Computed properties of Ca2Al2S4Se (P-3m1)

This crystal was derived from Mg2Al2S4Se (P-3m1; itself a constructed crystal) by replacing Mg by Ca.

VASP relaxed the cell in rev-vdW-DF2, with PBE PAW potentials (Al, S, Ca_sv, Se), a 450 eV cutoff, Gaussian smearing of 0.02 eV. A copy was also relaxed with the hybrid HSE06+D3(BJ) (VASP) and r2SCAN+D3(BJ) (VASP).

Computing times, on virtual CPUs of a shared Intel Xeon server
Method | k-points | One run
rev-vdW-DF2 (VASP) | 8×8×2 | 1.8 min on 1 CPU
r2SCAN+D3(BJ) (VASP) | 8×8×2 | 5.3 min on 1 CPU
r2SCAN0 (VASP) | 5×5×1 | 2.5 min on 4 CPUs
HSE06+D3(BJ) (VASP) | 4×4×1 | 3.4 min on 2 CPUs
One run is the wall time to compute the 9-atom cell from scratch, at fixed geometry with those k-points, plus any analysis of its bands, orbitals and charges, which differs between methods. Semilocal runs correct the energies, forces and stresses of HSE06+D3(BJ) (VASP) for a coarse k-mesh, and a single run's time leaves them out.

The formation energy's elemental references include the S8 molecule. HSE06+D3(BJ) (VASP): In tests on layered crystals, this functional made a layer's own lattice about 1% too small, and put the layers about 3% too close. The HSE06+D3(BJ) k-mesh is coarse, which can put its gap about 0.05 eV off.

The crystal is trigonal (P-3m1). Its primitive cell in POSCAR format:
Ca2Al2S4Se
1.0
3.8757 0 0
-1.9378 3.3564 0
0 0 15.9235
Ca Al S Se
2 2 4 1
Direct
0.3333 0.6667 0.1134
0.6667 0.3333 0.8866
0.3333 0.6667 0.6518
0.6667 0.3333 0.3482
0.3333 0.6667 0.4034
0.6667 0.3333 0.5966
0.3333 0.6667 0.7878
0.6667 0.3333 0.2122
0 0 0

Property | rev-vdW-DF2 | HSE06+D3(BJ) | r2SCAN+D3(BJ)
Band gap (eV) | 0.96 | 2.13 | 1.62
Formation energy (eV/atom) | −1.585 | −1.700 | −1.723
Volume per atom (Å³) | 23.02 | 22.07 | 22.78
Bulk modulus (GPa) | 42 | n/a | 47
Harmonic-mean electron mass (m_e) | 0.271 | 0.298 | 0.310
Harmonic-mean hole mass (m_e) | 0.61 | 0.59 | 0.65

In rev-vdW-DF2 the gap is direct; the valence edge is mainly Se p and S p; the conduction edge is mainly S s and Al s. r2SCAN0 typically makes a semiconductor's gap 0.7 eV too wide. The hybrid r2SCAN0 in the program VASP disagrees on the band gap, giving 2.95 eV.

At 0 K, rev-vdW-DF2 finds no imaginary vibration at the zone centre.